Relaxed surfaces of Si2CuScAs4 (I-4)

Miller indices refer to the conventional cell with roughly a = 5.7 Å, c = 10.8 Å. A slab's termination, or an adsorbate's site, needn't be the most stable one. Unless it was free, the lattice is the bulk crystal's, which may come from another functional.

A (102) slab (24 As, 6 Cu, 6 Sc and 12 Si atoms), relaxed in r2SCAN with the first 16 atoms held:
48
Lattice="5.7834 0 0 0 15.7374 0 0 0 24.9922" pbc="T T F"
As 4.241 15.307 11.372
Si 2.892 1.493 11.53
Si 2.892 5.427 11.53
Sc 2.892 9.361 11.53
As 4.477 11.458 11.529
Cu 2.892 13.296 11.53
As 4.434 7.232 11.561
As 4.198 3.448 11.66
As 1.349 5.312 13.332
As 1.586 1.464 13.49
Cu 0 3.302 13.491
Si 0 7.236 13.491
Si 0 11.17 13.491
As 1.542 12.976 13.522
Sc 0 15.105 13.491
As 1.306 9.191 13.621
As 4.201 3.936 7.153
As 4.378 7.73 7.358
As 4.841 0.034 7.467
As 4.425 11.505 7.678
Cu 3.507 1.875 8.133
Si 3.362 5.783 8.095
Si 3.305 9.559 8.275
Sc 3.717 13.882 8.871
Sc 5.613 3.584 9.327
As 1.298 9.446 9.421
Cu 5.617 7.499 9.479
Si 0.081 15.582 9.509
As 1.606 1.601 9.588
As 1.549 5.718 9.583
Si 0.043 11.481 9.564
As 1.273 13.479 9.673
Cu 3.108 9.106 15.249
As 4.121 3.191 15.339
Si 2.861 1.168 15.448
As 4.486 7.17 15.414
As 4.305 11.149 15.419
Si 2.807 13.04 15.567
As 4.185 14.959 15.563
Sc 2.571 5.418 15.748
Sc 0.993 10.552 16.298
Si 0.209 3.003 16.601
Cu 0.455 14.777 16.722
Si 0.36 6.869 17.024
As 1.416 1.138 17.278
As 2.098 8.215 17.379
As 1.559 12.784 17.463
As 0.995 4.776 17.843

A (102) slab (48 As, 12 Cu, 12 Sc and 24 Si atoms), relaxed in r2SCAN with the first 46 atoms held:
96
Lattice="11.5667 0 0 0 15.7374 0 0 0 26.6648" pbc="T T F"
Si 2.892 1.493 11.242
Si 8.675 1.493 11.242
Si 2.892 5.427 11.242
Si 8.675 5.427 11.242
Sc 2.892 9.361 11.242
Sc 8.675 9.361 11.242
As 4.477 11.458 11.241
As 10.261 11.458 11.241
Cu 2.892 13.296 11.242
Cu 8.675 13.296 11.242
As 4.434 7.232 11.273
As 10.217 7.232 11.273
As 4.198 3.448 11.372
As 9.981 3.448 11.372
As 1.349 5.312 13.044
As 7.133 5.312 13.044
As 1.586 1.464 13.202
As 7.369 1.464 13.202
Cu 0 3.302 13.203
Cu 5.783 3.302 13.203
Si 0 7.236 13.203
Si 5.783 7.236 13.203
Si 0 11.17 13.203
Si 5.783 11.17 13.203
As 1.542 12.976 13.234
As 7.326 12.976 13.234
Sc 0 15.105 13.203
Sc 5.783 15.105 13.203
As 1.306 9.191 13.332
As 7.089 9.191 13.332
As 4.241 11.056 15.005
As 10.024 11.056 15.005
Si 2.892 1.176 15.164
Si 8.675 1.176 15.164
As 4.434 2.982 15.195
As 10.217 2.982 15.195
Sc 2.892 5.111 15.164
Sc 8.675 5.111 15.164
As 4.477 7.208 15.162
As 10.261 7.208 15.162
Cu 2.892 9.045 15.164
Cu 8.675 9.045 15.164
Si 2.892 12.979 15.164
Si 8.675 12.979 15.164
As 4.198 14.935 15.293
As 9.981 14.935 15.293
As 8.409 8.183 8.699
As 6.573 9.644 8.849
As 1.948 5.643 9.147
As 7.75 5.573 9.099
As 1.479 9.526 9.053
As 1.563 13.395 9.122
As 7.337 13.433 9.104
As 1.565 1.441 9.305
As 7.313 1.449 9.333
Cu 6.363 7.426 9.805
Cu 0.626 7.472 9.911
Si 0.608 11.431 9.873
Si 0.505 15.243 10.049
Si 6.304 15.24 10.121
Si 6.614 11.548 10.235
Sc 0.805 3.761 10.479
Sc 6.589 3.727 10.556
As 4.208 15.248 11.123
As 10.011 15.248 11.108
Cu 0.342 14.795 16.944
As 1.276 1.283 16.998
As 7.1 8.692 17.04
As 7.211 12.669 16.983
As 7.169 0.917 17.052
Si 5.773 6.699 17.111
Si 11.543 7.052 17.146
As 1.252 9.069 17.127
Si 5.667 2.796 17.181
As 7.056 4.725 17.246
As 1.22 5.028 17.165
Cu 5.82 14.629 17.24
Si 11.35 3.157 17.285
Sc 5.332 10.694 17.321
Sc 11.463 11.467 17.403
As 2.056 13.067 17.367
Si 3.421 8.756 17.782
Sc 9.702 0.531 17.916
Sc 3.259 15.615 17.95
Cu 3.247 4.644 18.303
Si 8.958 8.636 18.316
Cu 9.135 4.724 18.365
Si 8.945 12.496 18.521
Si 4.388 12.972 18.516
As 3.902 2.451 18.677
As 4.147 6.768 18.779
As 10.654 13.894 18.92
As 10.141 6.783 18.99
As 10.218 2.74 19.201
As 9.803 10.512 19.346
As 5.057 14.775 19.643

A (101) slab (24 As, 6 Cu, 6 Sc and 12 Si atoms), relaxed in r2SCAN with the first 22 atoms held:
48
Lattice="5.7834 0 0 0 12.1377 0 0 0 30.1539" pbc="T T F"
As 4.241 1.442 11.735
As 1.349 7.51 11.735
Cu 0 5.659 12.535
Cu 2.892 11.728 12.535
As 1.586 3.92 13.127
As 4.477 9.988 13.127
Sc 0 1.935 13.806
Sc 2.892 8.004 13.806
As 4.434 5.999 14.523
As 1.542 12.068 14.523
Si 2.892 4.281 15.077
Si 0 10.35 15.077
As 4.198 2.45 15.839
As 1.306 8.519 15.839
Si 2.892 0.558 16.348
Si 0 6.626 16.348
As 1.349 4.755 16.819
As 4.241 10.824 16.819
Cu 0 2.903 17.619
Cu 2.892 8.972 17.619
As 1.586 1.164 18.212
As 4.477 7.233 18.212
As 2.025 7.587 7.932
As 4.636 12.125 8.02
Cu 2.847 1.336 8.522
Sc 2.766 10.303 8.506
As 1.27 2.836 9.347
Sc 0.263 6.495 9.469
As 4.633 8.787 9.517
Si 5.703 0.892 9.906
Si 3.025 7.146 10.018
As 4.156 5.113 10.645
As 1.476 11.315 10.662
Si 2.778 3.22 11.153
Si 0.14 9.517 11.332
Sc 5.408 11.738 18.996
Sc 2.672 5.571 19.074
As 4.211 3.37 19.422
As 1.119 9.553 19.383
Si 5.695 7.619 20.146
Si 2.811 1.559 20.153
Si 3.217 9.679 20.231
Si 0.19 3.869 20.786
As 1.151 5.89 21.244
As 3.738 11.768 21.238
Cu 5.778 0.588 21.583
As 3.926 7.975 21.58
As 1.469 2.291 21.954

A (112) slab (32 As, 8 Cu, 8 Sc and 16 Si atoms), relaxed in r2SCAN with the first 32 atoms held:
64
Lattice="8.1789 0 0 0 13.4451 0 0 0 25.5283" pbc="T T F"
Sc 0 2.488 10.696
Si 4.089 2.488 10.696
Si 2.045 5.849 10.696
Cu 6.134 5.849 10.696
Sc 0 9.21 10.696
Si 4.089 9.21 10.696
Si 2.045 12.572 10.696
Cu 6.134 12.572 10.696
As 4.059 4.758 11.322
As 4.059 11.48 11.322
As 2.212 1.341 11.536
As 2.212 8.064 11.536
As 5.967 1.378 11.584
As 0.031 4.961 11.587
As 5.967 8.101 11.584
As 0.031 11.684 11.587
Cu 2.045 1.614 13.942
Si 6.134 1.614 13.942
Si 0 4.975 13.942
Sc 4.089 4.975 13.942
Cu 2.045 8.337 13.942
Si 6.134 8.337 13.942
Si 0 11.698 13.942
Sc 4.089 11.698 13.942
As 8.148 0.523 14.567
As 8.148 7.245 14.567
As 4.12 0.726 14.833
As 6.301 3.829 14.782
As 1.878 3.866 14.83
As 4.12 7.449 14.833
As 1.878 10.589 14.83
As 6.301 10.551 14.782
As 0.025 2.322 7.731
As 0.025 9.044 7.731
As 6.254 5.722 8.017
As 6.254 12.444 8.017
As 4.274 2.553 8.312
Cu 2.013 3.413 8.321
As 1.874 5.767 8.32
As 4.274 9.276 8.312
Cu 2.013 10.135 8.321
As 1.874 12.49 8.32
Si 6.427 3.511 8.748
Si 6.427 10.234 8.748
Si 8.083 0.234 8.784
Si 8.083 6.956 8.784
Sc 4.136 0.082 9.159
Sc 4.136 6.805 9.159
As 5.138 6.393 16.906
As 5.138 13.115 16.906
Cu 5.53 3.996 17.05
Cu 5.53 10.719 17.05
Sc 7.566 0.924 17.175
Si 1.582 4.093 17.212
Sc 7.566 7.646 17.175
Si 1.582 10.815 17.212
Si 3.272 0.933 17.455
Si 3.272 7.655 17.455
As 7.685 3.374 18.057
As 1.508 6.322 18.066
As 7.685 10.096 18.057
As 1.508 13.045 18.066
As 3.547 3.104 18.159
As 3.547 9.826 18.159

A (001) slab (24 As, 6 Cu, 6 Sc and 12 Si atoms), relaxed in r2SCAN with the first 16 atoms held:
48
Lattice="8.1789 0 0 0 8.1789 0 0 0 29.6601" pbc="T T F"
Si 2.045 2.045 12.786
Cu 6.134 2.045 12.786
Cu 2.045 6.134 12.786
Si 6.134 6.134 12.786
As 1.878 0.031 14.032
As 2.212 4.059 14.032
As 5.967 4.12 14.032
As 6.301 8.148 14.032
Si 0 0 15.453
Sc 4.089 0 15.453
Sc 0 4.089 15.453
Si 4.089 4.089 15.453
As 8.148 1.878 16.874
As 4.12 2.212 16.874
As 4.059 5.967 16.874
As 0.031 6.301 16.874
Si 5.172 2.096 8.133
Cu 2.923 2.225 8.126
Cu 5.256 5.954 8.126
Si 3.006 6.083 8.133
As 6.48 3.956 8.472
As 1.699 4.223 8.472
As 2.22 0.008 8.74
As 5.959 8.171 8.74
Sc 4.089 4.089 9.846
Si 0 4.089 10.13
Sc 0 0 10.151
Si 4.089 0 10.247
As 4.071 1.979 11.523
As 0.036 2.213 11.534
As 8.143 5.965 11.534
As 4.108 6.2 11.523
Si 6.134 2.044 18.105
Si 2.045 6.135 18.105
Cu 2.045 2.041 18.161
Cu 6.134 6.138 18.161
As 6.006 0.09 19.398
As 6.265 4.002 19.392
As 1.914 4.177 19.392
As 2.173 8.089 19.398
Si 4.089 0 20.789
Si 0 4.089 20.787
Sc 0 0 20.969
Sc 4.089 4.089 20.961
As 3.278 1.839 22.2
As 0.812 2.254 22.202
As 7.367 5.925 22.202
As 4.901 6.34 22.2

A (001) slab (24 As, 6 Cu, 6 Sc and 12 Si atoms), relaxed in r2SCAN with the first 16 atoms held:
48
Lattice="8.1789 0 0 0 8.1789 0 0 0 29.6601" pbc="T T F"
Si 2.045 2.045 12.786
Cu 6.134 2.045 12.786
Cu 2.045 6.134 12.786
Si 6.134 6.134 12.786
As 1.878 0.031 14.032
As 2.212 4.059 14.032
As 5.967 4.12 14.032
As 6.301 8.148 14.032
Si 0 0 15.453
Sc 4.089 0 15.453
Sc 0 4.089 15.453
Si 4.089 4.089 15.453
As 8.148 1.878 16.874
As 4.12 2.212 16.874
As 4.059 5.967 16.874
As 0.031 6.301 16.874
Si 5.166 2.098 8.016
Si 3.013 6.081 8.016
Cu 2.92 2.218 8.135
Cu 5.259 5.961 8.135
As 6.458 3.96 8.468
As 1.721 4.219 8.468
As 5.959 0.007 8.734
As 2.219 8.172 8.734
Sc 4.089 4.089 9.896
Sc 0 0 10.145
Si 0 4.089 10.11
Si 4.089 0 10.225
As 4.074 1.957 11.531
As 0.032 2.218 11.53
As 8.147 5.961 11.53
As 4.105 6.222 11.531
Si 6.134 2.044 18.105
Si 2.045 6.135 18.105
Cu 2.045 2.043 18.152
Cu 6.134 6.136 18.152
As 6.009 0.085 19.387
As 6.261 4.006 19.384
As 1.918 4.173 19.384
As 2.17 8.094 19.387
Si 4.089 0 20.781
Si 0 4.089 20.78
Sc 0 0 20.972
Sc 4.089 4.089 20.968
As 3.277 1.833 22.199
As 0.814 2.258 22.2
As 7.365 5.921 22.2
As 4.902 6.345 22.199

A (121) slab (20 As, 5 Cu, 5 Sc and 10 Si atoms), relaxed in r2SCAN with the first 14 atoms held:
40
Lattice="6.7226 0 0 0.7405 10.5612 0 0 0 26.9888" pbc="T T F"
Si 2.488 4.576 11.37
As 6.94 3.987 11.584
Si 1.614 8.36 11.998
As 6.122 7.65 12.477
Sc 6.723 1.583 12.626
As 4.249 0.774 13
Cu 5.849 5.368 13.255
As 3.597 4.484 13.445
Si 4.975 9.152 13.883
As 2.705 8.563 14.097
Si 3.361 2.375 14.512
As 1.146 1.665 14.991
Sc 2.488 6.16 15.14
As 6.737 5.35 15.513
As 1.941 9.18 7.714
As 6.626 2.087 7.963
As 6.1 5.738 8.153
Sc 2.363 1.095 8.411
Cu 1.196 7.19 8.635
Si 7.125 10.521 8.937
As 4.9 9.862 9.263
Si 5.895 3.801 9.439
As 3.568 3.146 9.806
Sc 5.146 7.361 9.969
As 2.573 6.784 10.516
Cu 3.284 0.93 10.876
As 1.766 10.486 10.921
As 6.196 8.992 15.815
Cu 1.828 9.969 16.066
Si 6.711 3.206 16.449
As 4.505 2.342 16.647
Si 5.829 6.99 16.984
Cu 3.099 3.992 17.572
As 3.605 6.307 17.582
Sc 5.805 10.402 17.884
Si 2.147 8.106 17.959
Si 0.721 1.007 18.188
As 3.209 10.076 18.369
As 1.064 3.25 18.532
As 6.822 7.815 18.964

A (114) slab (40 As, 10 Cu, 10 Sc and 20 Si atoms), relaxed in r2SCAN with the first 24 atoms held:
80
Lattice="8.1789 0 0 0 19.5309 0 0 0 26.0903" pbc="T T F"
As 4.12 0.566 11.755
As 0.031 10.332 11.755
As 8.148 0.287 11.937
Sc 0 2.915 11.919
Si 4.089 2.915 11.919
As 4.059 10.052 11.937
Si 0 12.681 11.919
Sc 4.089 12.681 11.919
Cu 2.045 6.085 13.036
Si 6.134 6.085 13.036
Si 2.045 15.851 13.036
Cu 6.134 15.851 13.036
As 2.212 3.666 13.126
As 5.967 3.717 13.092
As 6.301 13.432 13.126
As 1.878 13.483 13.092
As 4.12 6.907 13.989
As 0.031 16.672 13.989
As 8.148 6.627 14.171
Sc 0 9.256 14.153
Si 4.089 9.256 14.153
As 4.059 16.392 14.171
Si 0 19.021 14.153
Sc 4.089 19.021 14.153
As 2.914 16.797 7.759
As 2.006 0.873 8.132
As 6.364 0.538 8.632
As 2.798 10.34 8.585
As 5.348 10.297 8.656
Si 0.292 18.949 8.761
Sc 3.968 18.768 9.088
As 8.122 4.061 9.211
Cu 1.988 12.424 9.247
Si 5.94 12.431 9.217
Sc 0.573 16.249 9.197
Cu 6.149 2.778 9.297
As 4.005 13.682 9.397
Si 1.815 2.68 9.674
As 3.963 3.705 9.669
As 8.061 13.474 9.654
Si 4.074 15.992 9.696
Si 0.004 5.961 10.481
Cu 1.852 0.425 10.562
As 6.194 16.76 10.641
Si 2.085 9.657 10.728
As 1.891 7.222 10.767
Cu 6.138 9.597 10.834
Si 6.193 19.166 10.822
As 6.232 7.136 10.853
As 2.358 16.899 10.99
Sc 3.986 5.777 11.219
As 6.316 0.526 15.065
As 5.998 10.346 15.104
As 1.861 0.411 15.21
Cu 6.191 2.923 15.315
Si 6.181 12.759 15.335
Si 2.074 2.752 15.385
As 2.263 10.022 15.414
Cu 2.206 12.513 15.354
As 6.766 7.07 16.363
As 0.083 3.338 16.51
Si 0.377 5.602 16.472
As 0.047 12.959 16.498
As 4.199 13.421 16.481
Sc 0.064 15.719 16.504
Si 4.071 15.838 16.481
As 4.137 3.053 16.592
Sc 4.382 5.842 16.552
Cu 2.954 18.81 16.986
Si 5.482 18.977 16.968
Cu 6.879 9.275 17.055
Sc 4.444 10.852 17.281
Si 2.328 8.782 17.489
As 2.236 16.648 17.587
As 5.996 16.792 17.566
As 2.111 6.448 17.692
Si 7.293 11.385 18.039
As 4.139 1.001 18.066
As 4.627 8.411 18.257
As 0.416 9.606 18.775

A (103) slab (32 As, 8 Cu, 8 Sc and 16 Si atoms), relaxed in r2SCAN with the first 22 atoms held:
64
Lattice="10.5871 0 0 3.1592 11.1269 0 0 0 27.0195" pbc="T T F"
As 6.925 5.404 11.64
As 8.504 10.967 11.64
Cu 7.512 0.873 11.995
Cu 9.092 6.436 11.995
As 10.651 4.591 12.226
As 12.231 10.155 12.226
Si 2.219 5.382 12.752
Si 3.798 10.945 12.752
As 3.684 3.608 13.256
As 5.264 9.172 13.256
Si 5.933 4.327 13.51
Si 7.512 9.891 13.51
As 7.21 2.362 13.887
As 8.79 7.925 13.887
Sc 9.647 3.273 14.267
Sc 11.226 8.836 14.267
As 0.606 1.186 14.67
As 2.186 6.749 14.67
Cu 2.774 2.218 15.025
Cu 4.353 7.782 15.025
As 4.333 0.373 15.256
As 5.912 5.937 15.256
As 7.456 6.194 8.107
As 9.954 10.953 8.259
As 2.685 9.055 8.427
As 1.053 3.646 8.499
Si 4.979 1.088 8.795
As 4.94 3.414 8.802
As 6.85 8.522 8.913
Cu 4.747 9.74 9.293
Cu 2.96 4.586 9.474
Sc 9.736 5.291 9.456
Si 6.906 4.366 9.588
Sc 9.324 0.097 9.659
Si 8.811 9.528 9.762
As 8.415 2.509 10.128
As 10.166 7.718 10.275
Si 12.397 8.359 10.444
Si 10.75 2.907 10.474
As 1.287 0.804 10.729
Sc 3.646 2.064 10.891
As 3.127 6.489 10.928
Sc 5.537 7.611 11.067
Si 6.457 1.237 15.755
Si 8.081 6.745 15.779
As 9.64 5.002 16.301
As 11.023 10.529 16.286
Si 10.054 0.243 16.527
As 4.193 9.632 16.51
Si 11.94 5.632 16.559
As 2.759 3.765 16.792
Cu 8.805 3.151 17.48
As 6.419 2.743 17.629
Sc 4.967 5.105 17.609
Sc 6.56 10.094 17.56
As 8.135 7.904 17.824
Si 4.09 7.905 17.947
Cu 9.31 9.997 17.89
Si 1.867 2.104 18.046
As 10.224 1.547 18.44
Si 5.399 0.873 18.599
As 2.528 6.368 18.574
As 6.077 7.274 19.031
As 3.247 0.916 19.445

A (211) slab (40 As, 10 Cu, 10 Sc and 20 Si atoms), relaxed in r2SCAN with the first 28 atoms held:
80
Lattice="10.5871 0 0 0.9404 13.4122 0 0 0 27.4681" pbc="T T F"
Cu 5.294 1.247 11.849
Cu 5.764 7.953 11.849
As 0.857 0.158 12.207
As 1.327 6.864 12.207
Si 1.58 2.383 12.477
Si 2.05 9.089 12.477
As 7.461 1.368 12.934
As 7.931 8.075 12.934
Si 8.453 3.519 13.106
Si 8.923 10.225 13.106
As 3.735 2.246 13.417
As 4.205 8.952 13.417
Sc 4.739 4.655 13.734
Sc 5.209 11.361 13.734
As 10.702 3.598 13.864
As 11.172 10.304 13.864
Cu 1.025 5.791 14.362
Cu 1.495 12.498 14.362
As 7.175 4.703 14.72
As 7.646 11.409 14.72
Si 7.428 0.222 14.991
Si 7.898 6.928 14.991
As 3.192 5.913 15.448
As 3.662 12.619 15.448
Si 3.714 1.358 15.619
Si 4.184 8.064 15.619
As 9.583 0.085 15.931
As 10.053 6.791 15.931
As 6.094 5.936 8.044
As 6.622 12.657 7.971
As 3.563 6.176 8.25
As 2.666 12.951 8.321
As 9.264 1.192 8.377
Si 10.982 12.327 8.397
As 9.473 8.223 8.662
Si 7.027 0.912 8.818
Si 7.272 7.863 8.903
Sc 3.725 0.819 9.285
Cu 10.292 10.42 9.498
As 5.653 2.508 9.72
As 5.714 9.323 9.657
Cu 10.132 2.933 9.801
Si 6.487 4.655 10.005
Si 6.683 11.43 9.976
As 1.911 3.086 10.231
Sc 3.556 7.964 10.25
As 2.003 10.113 10.34
Si 2.888 5.259 10.404
Si 2.894 12.286 10.561
As 8.669 4.466 10.907
Sc 9.059 0.4 11.046
Sc 9.527 7.046 11.033
As 8.786 11.42 11.043
As 5.169 12.55 11.384
As 4.998 5.727 11.456
As 5.949 1.42 16.241
Sc 10.745 2.402 16.265
As 6.416 8.156 16.479
Sc 10.912 9.582 16.453
Cu 6.658 3.598 16.739
Cu 7.084 10.638 16.979
As 2.943 9.385 17.111
As 2.59 2.523 17.322
Si 3.315 4.799 17.595
Si 3.568 11.663 17.626
As 8.871 3.41 17.797
Sc 7.29 5.963 17.875
Si 10.198 5.613 18.215
Si 10.416 12.877 18.212
As 9.087 10.772 18.328
Cu 1.546 7.943 18.388
Cu 2.865 0.526 18.569
As 5.661 12.257 18.551
As 5.368 4.358 18.666
Sc 5.651 1.527 18.763
Si 10.03 8.705 18.892
As 1.762 5.707 19.149
As 1.978 12.484 19.17
As 8.406 1.388 19.342
As 8.864 6.927 19.787

A (211) slab (40 As, 10 Cu, 10 Sc and 20 Si atoms), relaxed in r2SCAN with the first 28 atoms held:
80
Lattice="10.5871 0 0 0.9404 13.4122 0 0 0 27.4681" pbc="T T F"
Cu 5.294 1.247 11.849
Cu 5.764 7.953 11.849
As 0.857 0.158 12.207
As 1.327 6.864 12.207
Si 1.58 2.383 12.477
Si 2.05 9.089 12.477
As 7.461 1.368 12.934
As 7.931 8.075 12.934
Si 8.453 3.519 13.106
Si 8.923 10.225 13.106
As 3.735 2.246 13.417
As 4.205 8.952 13.417
Sc 4.739 4.655 13.734
Sc 5.209 11.361 13.734
As 10.702 3.598 13.864
As 11.172 10.304 13.864
Cu 1.025 5.791 14.362
Cu 1.495 12.498 14.362
As 7.175 4.703 14.72
As 7.646 11.409 14.72
Si 7.428 0.222 14.991
Si 7.898 6.928 14.991
As 3.192 5.913 15.448
As 3.662 12.619 15.448
Si 3.714 1.358 15.619
Si 4.184 8.064 15.619
As 9.583 0.085 15.931
As 10.053 6.791 15.931
As 6.086 5.928 8.043
As 6.609 12.682 7.978
As 3.555 6.169 8.25
As 2.688 12.927 8.31
Si 11.002 12.304 8.403
As 9.289 1.16 8.452
As 9.475 8.188 8.634
Si 7.034 0.912 8.841
Si 7.272 7.854 8.889
Sc 3.706 0.831 9.305
Cu 10.301 10.382 9.479
As 5.716 9.317 9.646
As 5.645 2.514 9.705
Cu 10.132 2.929 9.84
Si 6.483 4.654 10.007
Si 6.678 11.426 9.963
As 1.912 3.097 10.238
Sc 3.564 7.967 10.237
As 2.007 10.106 10.338
Si 2.887 5.267 10.413
Si 2.9 12.281 10.558
As 8.663 4.475 10.913
Sc 9.525 7.055 11.028
As 8.78 11.358 11.019
Sc 9.037 0.322 11.08
As 5.179 12.542 11.391
As 5 5.731 11.46
As 5.936 1.345 16.314
Sc 10.63 2.487 16.3
As 6.445 8.058 16.47
Cu 6.613 3.564 16.732
Cu 7.938 9.991 16.653
Sc 0.759 10.729 16.78
As 2.504 2.585 17.245
As 3.122 9.413 17.268
Si 3.256 4.843 17.596
Si 3.657 11.762 17.652
As 8.819 3.493 17.897
Sc 7.288 5.902 17.913
Cu 1.283 8.081 17.988
Si 10.193 5.777 18.162
Si 10.195 13.053 18.219
Si 9.743 8.947 18.252
Cu 2.517 0.678 18.642
As 8.783 11.075 18.564
As 5.297 4.367 18.655
Sc 5.513 1.572 18.818
As 1.732 5.951 19.06
As 1.764 12.392 19.052
As 5.245 12.578 19.16
As 8.308 1.51 19.424
As 8.896 7.221 19.599

A (110) slab (24 As, 6 Cu, 6 Sc and 12 Si atoms), relaxed in r2SCAN with the first 24 atoms held:
48
Lattice="8.1789 0 0 0 10.6713 0 0 0 27.2296" pbc="T T F"
As 2.212 3.915 11.539
As 6.301 9.25 11.539
Si 0 0 11.57
Sc 4.089 0 11.57
As 5.967 3.915 11.601
Sc 0 5.336 11.57
Si 4.089 5.336 11.57
As 1.878 9.25 11.601
As 8.148 1.421 13.448
As 4.059 6.757 13.448
Cu 2.045 2.668 13.615
Si 6.134 2.668 13.615
Si 2.045 8.003 13.615
Cu 6.134 8.003 13.615
As 4.12 1.421 13.782
As 0.031 6.757 13.782
As 6.301 3.915 15.629
As 2.212 9.25 15.629
Sc 0 0 15.66
Si 4.089 0 15.66
As 1.878 3.915 15.69
Si 0 5.336 15.66
Sc 4.089 5.336 15.66
As 5.967 9.25 15.69
As 6.189 3.578 7.142
As 1.819 3.631 7.671
Si 7.896 4.386 8.302
Sc 4.199 4.006 8.762
As 8.157 6.634 9.142
As 4.24 1.315 9.328
As 0.133 1.07 9.514
Cu 6.523 2.716 9.506
As 4.145 6.613 9.562
Si 2.107 2.338 9.658
Cu 1.971 7.459 10.101
Si 6.242 7.487 10.081
Cu 6.208 2.124 17.128
Si 1.937 2.152 17.148
Si 6.072 7.674 17.572
As 4.034 1.277 17.667
As 8.046 6.406 17.716
Cu 1.656 8.051 17.724
As 3.939 6.651 17.902
As 0.022 1.298 18.087
Sc 3.98 9.342 18.468
Si 0.283 9.722 18.927
As 6.36 8.967 19.559
As 1.99 8.914 20.088
